Relaxed structures from a DFT study of Mn on Ga's site at the threading screw (c-type) dislocation in GaN (P63mc)

They can include metastable forms and reference structures, such as a clean host or a free molecule. Learned potentials proposed many of the starting structures, and made any amorphous part.

The defect in the dipole's cell (Ga335MnN336, charge -2, net moment 4.1 μB), relaxed in r2SCAN:
672
Lattice="17.5781 -19.2567 2.5678 20.6375 19.2567 -2.5087 0 0 10.3674" pbc="T T T"
N 15.38 13.301 -1.403
N 16.967 10.535 -1.343
N 23.314 10.561 -1.299
N 24.895 13.327 -1.29
N 20.14 10.551 -1.243
N 18.547 13.312 -1.195
N 21.722 13.323 -1.162
N 20.115 16.084 -0.954
N 23.291 16.092 -0.993
Ga 13.75 8.7 -0.921
Ga 26.525 8.723 -0.878
Ga 15.346 11.456 -0.807
Ga 15.344 5.95 -0.658
Ga 24.928 5.981 -0.664
Ga 16.942 8.704 -0.685
Ga 23.332 8.725 -0.661
Ga 24.927 11.474 -0.728
Ga 20.137 8.717 -0.595
Ga 18.536 11.461 -0.622
Ga 21.732 11.469 -0.596
Ga 16.932 14.214 -0.584
Ga 18.542 5.963 -0.506
Ga 21.735 5.976 -0.505
Ga 20.126 14.214 -0.465
Ga 23.321 14.221 -0.51
N 4.247 3.241 -0.255
Ga 16.954 3.213 -0.323
Ga 20.145 3.224 -0.271
Ga 23.329 3.241 -0.334
Ga 18.511 16.962 -0.254
Ga 21.7 16.966 -0.23
Ga 12.197 0.462 0.025
Ga 15.384 0.467 -0.004
Ga 18.568 0.47 0.01
Ga 21.74 0.483 0.02
Ga 24.883 0.516 -0.002
N 32.861 3.249 -0.025
N 7.49 3.231 0.051
N 9.261 0.384 0.233
Ga 2.631 2.288 0.227
Ga 17.008 -2.284 0.327
Ga 5.825 2.286 0.348
Ga 23.386 -2.262 0.384
Ga 34.443 2.275 0.37
N 28.248 -3.171 0.475
Ga 13.826 -2.284 0.485
N 9.05 5.952 0.496
N 31.219 5.965 0.486
Ga 26.566 -2.233 0.611
Mn 31.2 2.168 0.598
N 29.474 3.252 0.723
N 10.619 8.705 0.69
N 29.654 8.734 0.746
Ga 24.982 -5.014 0.781
N 8.947 -3.148 0.778
N 10.735 3.217 0.8
Ga 32.866 4.997 0.837
N 7.429 -5.927 0.923
Ga 12.243 -5.024 0.912
Ga 10.633 -2.244 0.94
Ga 9.048 2.385 0.863
Ga 7.393 5.032 0.866
N 28.046 5.989 0.95
N 12.222 5.946 0.968
N 13.793 8.697 1.035
Ga 10.65 -7.774 1.146
Ga 26.568 -7.781 1.076
N 31.377 -3.162 1.124
Ga 8.985 7.78 1.145
N 26.479 8.74 1.077
N 15.392 11.44 1.146
Ga 28.153 -4.995 1.178
N 24.897 11.499 1.227
N 5.812 -3.166 1.316
Ga 29.693 5.026 1.347
N 15.372 5.921 1.299
N 24.897 5.959 1.29
N 16.965 8.687 1.269
N 23.312 8.722 1.293
N 18.555 11.462 1.331
Ga 29.74 -7.786 1.438
Ga 9.063 -4.986 1.366
N 13.803 3.137 1.439
N 26.463 3.178 1.359
Ga 10.581 5.025 1.385
N 18.551 5.933 1.449
N 21.728 5.949 1.45
N 20.138 8.706 1.358
N 21.726 11.48 1.357
N 16.98 14.221 1.369
N 23.309 14.253 1.445
Ga 7.478 -7.774 1.504
N 34.517 -3.168 1.503
Ga 29.741 -2.18 1.518
Ga 12.163 7.787 1.532
N 20.14 14.236 1.488
N 16.973 3.165 1.634
N 23.322 3.184 1.623
Ga 28.109 7.811 1.56
Ga 13.756 10.537 1.64
Ga 31.327 -5.026 1.667
N 7.161 -0.374 1.663
N 28.234 0.367 1.719
N 20.151 3.179 1.684
Ga 26.521 10.568 1.723
N 18.552 16.994 1.699
N 21.714 17.001 1.724
Ga 5.876 -5.033 1.786
N 1.02 -0.409 1.848
N 4.162 -0.391 1.803
N 32.858 -0.356 1.848
Ga 26.528 5.056 1.829
Ga 15.346 7.782 1.837
Ga 15.369 13.258 1.829
Ga 7.396 -2.255 1.889
N 36.061 -0.408 1.909
Ga 28.119 2.316 1.856
Ga 13.751 5.026 1.867
Ga 24.93 7.811 1.857
Ga 16.95 10.527 1.888
Ga 23.333 10.559 1.93
Ga 24.928 13.319 1.938
N 12.25 0.284 1.982
N 15.413 0.393 1.953
N 18.588 0.418 1.966
N 21.773 0.425 1.977
N 24.972 0.415 1.962
Ga 18.544 7.79 1.998
Ga 21.738 7.804 2.006
Ga 20.14 10.546 1.987
Ga 18.543 13.286 2.033
Ga 32.896 -2.275 2.128
N 29.528 -0.268 2.051
Ga 12.23 2.217 2.055
Ga 16.949 5.041 2.099
Ga 23.337 5.059 2.092
Ga 21.733 13.302 2.067
N 18.614 -16.023 2.246
Ga 4.247 -2.28 2.186
N 2.616 2.351 2.184
Ga 20.145 5.051 2.167
Ga 23.32 16.058 2.234
N 15.412 -16.032 2.3
N 17.017 -2.337 2.282
N 20.209 -2.326 2.265
N 23.412 -2.322 2.344
Ga 8.805 0.344 2.307
Ga 15.381 2.288 2.32
Ga 24.935 2.317 2.294
N 5.801 2.379 2.298
N 34.429 2.354 2.338
Ga 20.126 16.043 2.273
N 13.838 -2.364 2.437
Ga 18.563 2.3 2.401
Ga 21.75 2.309 2.403
N 17.001 -13.289 2.5
N 20.211 -13.284 2.507
N 18.614 -5.071 2.487
N 21.812 -5.063 2.534
N 18.608 -10.548 2.605
N 17.012 -7.812 2.632
N 20.212 -7.806 2.617
N 15.419 -5.082 2.587
N 26.647 -2.339 2.59
Ga 2.596 0.462 2.585
Ga 5.715 0.474 2.581
N 13.793 -13.278 2.653
N 23.423 -13.288 2.687
N 15.404 -10.548 2.685
N 21.814 -10.545 2.682
N 25.01 -5.05 2.737
Ga 17.005 -0.453 2.704
Ga 20.184 -0.445 2.707
Ga 23.375 -0.431 2.735
Ga 26.585 -0.422 2.749
Ga 34.465 0.453 2.666
Ga 37.646 0.454 2.658
Ga 31.344 0.608 2.667
N 31.161 2.49 2.723
Ga 17.015 -16.975 2.796
N 13.812 -7.816 2.798
N 23.413 -7.8 2.753
Ga 13.845 -0.461 2.758
N 8.958 2.268 2.817
N 7.42 5.061 2.82
N 32.844 5.096 2.801
N 12.197 -10.537 2.914
N 25.014 -10.55 2.912
N 12.232 -5.091 2.864
N 10.679 -2.423 2.9
N 26.602 -7.799 3.032
Ga 18.617 -3.201 2.981
Ga 21.806 -3.188 3.016
Ga 4.198 3.212 2.971
Ga 15.409 -14.231 3.117
Ga 18.603 -14.223 3.055
Ga 21.791 -14.221 3.142
N 10.609 -7.771 3.103
N 28.202 -5.065 3.136
Ga 15.444 -3.212 3.071
Ga 10.717 -0.535 3.109
N 9.03 7.769 3.103
Ga 17.013 -11.474 3.235
Ga 20.2 -11.467 3.237
Ga 17.028 -5.962 3.206
Ga 20.21 -5.951 3.183
Ga 25.006 -3.163 3.187
Ga 32.84 3.214 3.22
Ga 15.43 -8.721 3.344
Ga 18.613 -8.714 3.257
Ga 21.797 -8.707 3.321
Ga 23.393 -5.94 3.309
N 9.01 -4.993 3.327
Ga 7.374 3.179 3.264
N 10.627 4.975 3.346
N 29.618 5.058 3.306
Ga 13.826 -11.472 3.388
Ga 23.383 -11.468 3.399
N 29.786 -7.799 3.395
Ga 13.853 -5.976 3.387
Ga 12.302 -3.241 3.368
Ga 24.975 -8.71 3.534
N 7.432 -7.754 3.461
N 29.932 -2.481 3.462
N 12.205 7.754 3.49
N 28.062 7.806 3.517
Ga 12.237 -8.709 3.574
Ga 26.56 -5.949 3.6
N 31.418 -5.089 3.616
N 13.792 10.528 3.596
Ga 10.648 -11.477 3.687
Ga 10.655 -5.935 3.73
N 5.844 -4.981 3.745
Ga 28.196 -3.23 3.694
Ga 8.979 5.926 3.721
Ga 31.283 5.947 3.708
N 26.486 10.568 3.679
N 7.428 -2.174 3.848
N 27.951 2.257 3.811
N 13.797 4.986 3.825
N 26.46 5.046 3.787
N 15.378 7.764 3.793
N 24.895 7.804 3.812
N 16.968 10.533 3.841
N 15.383 13.296 3.781
Ga 9.064 -8.697 3.908
Ga 28.151 -8.712 3.863
Ga 29.648 3.21 3.884
Ga 10.573 8.7 3.918
N 20.141 10.55 3.94
N 23.313 10.562 3.884
N 24.895 13.329 3.894
Ga 29.751 -5.965 4.022
Ga 9.079 -3.166 3.982
N 12.245 2.176 4
Ga 10.568 3.14 3.995
N 23.305 5.04 4.046
N 18.554 7.779 3.951
N 21.726 7.794 3.959
Ga 29.702 8.719 3.972
N 18.551 13.307 3.987
N 21.723 13.322 4.021
N 32.996 -2.272 4.073
N 4.254 -2.234 4.142
Ga 29.735 -0.695 4.113
N 16.968 5.012 4.053
N 20.14 5.027 4.121
Ga 7.478 -5.931 4.15
N 24.87 2.284 4.246
Ga 12.154 5.932 4.195
Ga 28.108 5.975 4.178
N 20.119 16.081 4.229
N 23.292 16.092 4.191
N 15.386 2.246 4.274
Ga 13.75 8.699 4.263
Ga 26.521 8.73 4.307
Ga 31.396 -3.301 4.375
N 18.56 2.265 4.355
N 21.726 2.276 4.356
Ga 15.347 11.453 4.377
Ga 5.895 -3.177 4.541
N 2.644 0.501 4.537
N 5.848 0.534 4.514
Ga 15.344 5.949 4.525
Ga 24.925 5.985 4.519
Ga 16.942 8.702 4.499
Ga 23.331 8.726 4.523
Ga 24.925 11.476 4.456
N 31.316 0.399 4.621
N 34.502 0.486 4.619
N 37.675 0.492 4.612
Ga 26.511 3.253 4.583
Ga 20.137 8.716 4.588
Ga 18.537 11.457 4.562
Ga 21.732 11.469 4.588
Ga 16.937 14.205 4.599
Ga 34.525 -3.23 4.727
N 13.778 -0.511 4.714
N 16.978 -0.491 4.659
N 20.159 -0.482 4.661
N 23.314 -0.479 4.687
N 26.399 -0.482 4.709
Ga 13.744 3.199 4.662
Ga 18.542 5.963 4.678
Ga 21.734 5.977 4.679
Ga 20.127 14.212 4.719
Ga 23.321 14.222 4.674
N 17.002 -16.916 4.754
N 18.602 -3.227 4.936
Ga 7.505 -0.406 4.902
Ga 28.01 0.518 4.915
N 4.246 3.241 4.928
Ga 16.954 3.213 4.861
Ga 20.144 3.225 4.913
Ga 23.326 3.243 4.851
Ga 18.515 16.956 4.931
N 18.603 -14.174 5.01
N 15.395 -3.234 5.027
N 21.806 -3.222 4.973
Ga 32.9 -0.507 5.049
Ga 4.256 -0.449 5.037
Ga 21.702 16.965 4.954
N 15.403 -14.178 5.075
N 21.799 -14.166 5.096
N 20.214 -5.964 5.138
N 25.017 -3.217 5.148
Ga 1.053 -0.46 5.076
Ga 36.082 -0.472 5.134
N 10.464 -0.408 5.09
N 17.006 -11.442 5.19
N 20.208 -11.438 5.191
N 18.611 -8.703 5.21
N 17.008 -5.967 5.16
Ga 12.197 0.462 5.209
Ga 15.384 0.467 5.18
Ga 18.568 0.47 5.193
Ga 21.74 0.483 5.204
Ga 24.883 0.516 5.181
N 7.49 3.23 5.235
N 32.826 3.224 5.187
N 13.805 -11.436 5.344
N 15.406 -8.703 5.298
N 21.815 -8.704 5.276
N 13.797 -5.963 5.343
N 23.42 -5.963 5.266
N 12.168 -3.207 5.331
N 23.41 -11.449 5.353
N 9.261 0.384 5.417
Ga 2.63 2.288 5.411
Ga 15.401 -16.06 5.523
Ga 18.595 -16.051 5.474
N 12.199 -8.7 5.531
N 25.015 -8.717 5.491
Ga 17.008 -2.284 5.511
Ga 20.197 -2.278 5.493
Ga 5.825 2.286 5.532
N 10.605 -11.456 5.646
N 26.618 -5.96 5.559
Ga 23.385 -2.262 5.568
Ga 34.459 2.263 5.556
Ga 17.006 -13.305 5.728
Ga 20.191 -13.297 5.736
N 10.591 -5.935 5.69
Ga 18.612 -5.034 5.717
N 28.243 -3.181 5.652
Ga 13.826 -2.284 5.669
N 9.049 5.952 5.68
N 31.226 5.964 5.668
Ga 18.605 -10.546 5.835
N 28.198 -8.727 5.821
Ga 20.204 -7.787 5.847
Ga 15.427 -5.039 5.818
Ga 21.799 -5.027 5.763
Ga 26.566 -2.233 5.794
Ga 31.267 2.243 5.82
N 29.58 3.203 5.842
Ga 13.825 -13.301 5.875
Ga 23.375 -13.303 5.913
Ga 15.422 -10.548 5.914
Ga 21.792 -10.543 5.91
N 9.019 -8.696 5.865
Ga 17.019 -7.792 5.862
N 10.619 8.703 5.874
N 29.656 8.73 5.929
Ga 13.832 -7.792 6.028
Ga 23.391 -7.784 5.982
N 29.793 -5.956 5.979
Ga 24.981 -5.015 5.964
N 8.947 -3.147 5.962
Ga 9.048 2.385 6.046
N 10.735 3.217 5.983
Ga 7.392 5.031 6.05
Ga 32.871 5.016 6.035
Ga 24.978 -10.553 6.14
Ga 12.236 -10.547 6.141
N 7.429 -5.925 6.107
Ga 12.243 -5.023 6.095
Ga 10.633 -2.244 6.124
N 28.067 5.962 6.135
N 12.222 5.945 6.151
N 13.793 8.696 6.218
Ga 10.65 -7.772 6.33
Ga 26.567 -7.783 6.259
N 31.387 -3.174 6.305
Ga 8.984 7.779 6.329
N 26.487 8.73 6.262
N 15.393 11.436 6.33
Ga 28.15 -5.003 6.361
N 24.9 11.495 6.412
Ga 9.063 -4.985 6.55
N 5.812 -3.165 6.5
N 26.505 3.169 6.541
Ga 29.715 5.002 6.516
N 15.373 5.92 6.482
N 24.906 5.953 6.474
N 16.966 8.685 6.453
N 20.141 8.704 6.542
N 23.316 8.719 6.477
N 18.557 11.459 6.515
N 21.727 11.478 6.541
Ga 29.74 -7.789 6.622
N 13.803 3.136 6.623
Ga 10.581 5.024 6.569
N 18.553 5.932 6.633
N 21.732 5.946 6.634
N 16.984 14.212 6.553
N 23.31 14.251 6.628
Ga 7.478 -7.771 6.688
N 34.53 -3.183 6.682
Ga 29.73 -2.216 6.689
Ga 12.163 7.786 6.716
Ga 28.117 7.796 6.742
N 20.141 14.234 6.672
N 7.162 -0.374 6.847
N 16.974 3.165 6.818
N 23.335 3.183 6.807
Ga 13.756 10.536 6.824
Ga 31.329 -5.034 6.854
N 28.24 0.356 6.89
N 20.155 3.179 6.869
Ga 26.524 10.562 6.906
N 18.551 16.99 6.884
N 21.715 17 6.908
Ga 5.876 -5.032 6.97
N 1.024 -0.411 7.032
N 4.163 -0.391 6.987
N 32.9 -0.398 7.009
Ga 28.158 2.297 7.042
Ga 26.537 5.048 7.016
Ga 15.347 7.782 7.021
Ga 24.934 7.806 7.041
Ga 15.371 13.255 7.012
Ga 7.396 -2.255 7.073
N 36.072 -0.415 7.092
N 15.414 0.393 7.136
N 18.589 0.418 7.149
N 24.977 0.413 7.144
Ga 13.751 5.026 7.051
Ga 16.951 10.525 7.072
Ga 23.335 10.557 7.114
Ga 24.929 13.317 7.122
N 29.522 -0.305 7.212
N 12.25 0.284 7.165
N 21.775 0.425 7.161
Ga 12.231 2.217 7.239
Ga 18.546 7.789 7.182
Ga 21.741 7.802 7.19
Ga 20.142 10.544 7.171
Ga 18.545 13.282 7.218
Ga 32.911 -2.302 7.311
Ga 16.95 5.041 7.283
Ga 23.342 5.057 7.277
Ga 21.734 13.301 7.251
N 18.611 -16.022 7.429
Ga 4.248 -2.28 7.37
N 20.209 -2.326 7.449
N 2.619 2.351 7.367
Ga 20.147 5.05 7.351
Ga 23.321 16.057 7.418
N 15.403 -16.026 7.48
N 17.017 -2.338 7.466
N 23.412 -2.322 7.528
Ga 8.806 0.344 7.491
Ga 15.382 2.287 7.504
Ga 24.952 2.314 7.475
N 34.458 2.337 7.512
N 5.802 2.379 7.481
Ga 20.126 16.042 7.457
N 13.838 -2.364 7.621
Ga 18.566 2.3 7.585
Ga 21.757 2.309 7.586
N 17.001 -13.289 7.683
N 20.211 -13.284 7.691
N 18.614 -5.071 7.671
N 21.811 -5.062 7.718
N 13.792 -13.287 7.834
N 18.607 -10.548 7.789
N 17.011 -7.813 7.815
N 20.212 -7.806 7.8
N 15.419 -5.082 7.771
N 26.645 -2.342 7.773
Ga 2.599 0.461 7.769
Ga 5.716 0.474 7.765
Ga 31.375 0.506 7.828
Ga 37.652 0.452 7.842
N 31.264 2.389 7.798
N 23.423 -13.289 7.87
N 15.403 -10.551 7.869
N 21.814 -10.546 7.865
N 23.412 -7.8 7.937
N 25.008 -5.051 7.92
Ga 13.845 -0.462 7.942
Ga 17.006 -0.453 7.888
Ga 20.185 -0.444 7.891
Ga 23.377 -0.43 7.918
Ga 26.59 -0.424 7.936
Ga 34.477 0.439 7.854
Ga 17.012 -16.973 7.978
N 13.812 -7.817 7.982
N 12.232 -5.092 8.048
N 8.958 2.269 8.001
N 7.421 5.061 8.004
N 32.845 5.086 7.981
N 25.013 -10.551 8.096
N 12.198 -10.539 8.098
N 10.679 -2.424 8.084
Ga 18.604 -14.222 8.239
N 26.599 -7.804 8.215
Ga 18.617 -3.201 8.165
Ga 21.805 -3.188 8.2
Ga 4.2 3.212 8.155
Ga 15.412 -14.23 8.305
Ga 21.791 -14.221 8.326
N 10.609 -7.772 8.287
N 28.194 -5.079 8.319
Ga 15.444 -3.212 8.254
Ga 10.717 -0.536 8.293
N 9.03 7.769 8.287
Ga 17.013 -11.474 8.42
Ga 20.2 -11.467 8.421
Ga 18.613 -8.714 8.44
Ga 17.028 -5.962 8.39
Ga 20.209 -5.951 8.367
Ga 25.005 -3.164 8.37
Ga 7.375 3.179 8.448
Ga 32.879 3.195 8.413
Ga 15.429 -8.722 8.528
Ga 21.797 -8.707 8.505
Ga 23.391 -5.941 8.493
N 9.01 -4.994 8.511
N 10.627 4.976 8.53
N 29.632 5.012 8.481
Ga 13.825 -11.475 8.572
Ga 23.383 -11.469 8.582
N 7.433 -7.756 8.645
N 29.785 -7.803 8.579
Ga 13.853 -5.976 8.571
Ga 12.302 -3.241 8.551
N 29.915 -2.531 8.62
Ga 24.973 -8.713 8.718
N 12.205 7.755 8.674
N 28.069 7.791 8.698
Ga 12.238 -8.71 8.758
Ga 26.554 -5.957 8.785
N 31.418 -5.099 8.802
N 13.792 10.529 8.78
Ga 10.649 -11.477 8.874
Ga 10.655 -5.937 8.914
N 5.845 -4.982 8.928
Ga 28.184 -3.247 8.88
Ga 8.979 5.926 8.905
Ga 31.286 5.932 8.896
N 26.488 10.563 8.862
Ga 28.15 -8.714 9.047
N 7.428 -2.174 9.032
N 27.963 2.234 8.995
N 13.798 4.987 9.009
N 26.465 5.035 8.971
N 15.378 7.764 8.977
N 24.897 7.8 8.995
Ga 9.064 -8.7 9.092
Ga 29.638 3.196 9.149
N 18.554 7.78 9.135
N 21.727 7.794 9.143
Ga 10.573 8.701 9.101
Ga 29.749 -5.969 9.205
Ga 9.079 -3.167 9.166
N 12.245 2.176 9.184
Ga 10.568 3.14 9.178
N 16.968 5.012 9.237
N 23.307 5.039 9.23
Ga 29.703 8.714 9.157
Ga 7.478 -5.933 9.334
N 33.001 -2.301 9.255
N 4.254 -2.234 9.325
Ga 29.717 -0.745 9.262
N 20.141 5.027 9.304
N 24.874 2.281 9.424
Ga 12.154 5.933 9.378
Ga 28.114 5.961 9.365
N 15.386 2.246 9.457
N 18.56 2.265 9.539
N 21.728 2.275 9.539
Ga 31.389 -3.305 9.555
Ga 5.895 -3.177 9.724
N 31.29 0.275 9.726
N 2.643 0.5 9.721
N 5.847 0.534 9.698
N 16.978 -0.491 9.842
N 20.159 -0.482 9.845
N 34.489 0.477 9.809
N 37.672 0.489 9.796
Ga 13.744 3.199 9.845
Ga 26.518 3.243 9.772
N 17.01 -16.918 9.935
Ga 34.527 -3.24 9.912
N 13.778 -0.511 9.898
N 23.314 -0.479 9.871
N 26.397 -0.484 9.897
N 18.602 -3.227 10.12
Ga 7.504 -0.406 10.085
Ga 28.025 0.49 10.111
N 18.604 -14.175 10.194
N 15.395 -3.234 10.211
N 21.806 -3.222 10.157
Ga 32.882 -0.52 10.231
Ga 4.255 -0.45 10.22
N 15.403 -14.181 10.261
N 21.8 -14.166 10.28
N 17.007 -5.968 10.344
N 20.214 -5.964 10.321
N 25.017 -3.218 10.331
Ga 1.052 -0.461 10.26
Ga 36.075 -0.471 10.317
N 10.463 -0.408 10.274
N 17.006 -11.442 10.373
N 20.208 -11.438 10.374
N 18.611 -8.704 10.394
N 23.42 -5.963 10.45
N 13.804 -11.441 10.526
N 23.41 -11.448 10.537
N 15.405 -8.705 10.481
N 21.815 -8.704 10.459
N 13.797 -5.964 10.527
N 12.167 -3.207 10.515
Ga 15.414 -16.065 10.712
Ga 18.599 -16.052 10.658
N 12.198 -8.704 10.715
N 25.015 -8.716 10.675
N 26.62 -5.958 10.744
Ga 20.197 -2.278 10.676
N 10.604 -11.468 10.831
Ga 17.006 -13.306 10.913
Ga 20.191 -13.297 10.92
N 10.591 -5.936 10.874
Ga 18.612 -5.035 10.9
Ga 21.8 -5.027 10.947
Ga 18.605 -10.546 11.019
N 9.019 -8.701 11.049
N 28.198 -8.726 11.005
Ga 17.018 -7.793 11.046
Ga 20.204 -7.787 11.03
Ga 15.426 -5.04 11.001
Ga 13.824 -13.306 11.067
Ga 23.376 -13.302 11.097
Ga 15.421 -10.55 11.099
Ga 21.792 -10.543 11.094
Ga 13.831 -7.794 11.212
Ga 23.391 -7.784 11.166
N 29.792 -5.954 11.163
Ga 12.235 -10.552 11.325
Ga 24.978 -10.553 11.324
